Relaxed structures from a DFT study of the gas-phase insertion TiI4 + SiH2 → Ti(SiH2I)I3

They can include metastable forms and fragments. Learned potentials proposed many of the starting structures.

A free molecule (2 H, 4 I, 1 Si and 1 Ti atoms, singlet), relaxed in ωB97X-D3(BJ):
8
pbc="F F F"
Ti -0.79 -1.016 -0.583
I -2.039 -1.524 1.52
I -1.661 0.436 -2.42
I 1.213 -2.418 -1.088
Si 0.748 0.67 0.406
H 1.697 1.219 -0.59
H 1.489 0.139 1.574
I -0.655 2.494 1.181

An intermediate (2 H, 4 I, 1 Si and 1 Ti atoms, singlet), relaxed in ωB97X-D3(BJ):
8
pbc="F F F"
Ti -0.53 0.224 -0.135
I -1.506 1.948 1.412
I -2.273 -1.349 -1.033
I 0.147 -1.484 1.958
I 0.135 1.579 -2.167
Si 1.929 -0.687 0.317
H 0.851 -0.959 -0.8
H 1.246 0.727 0.449
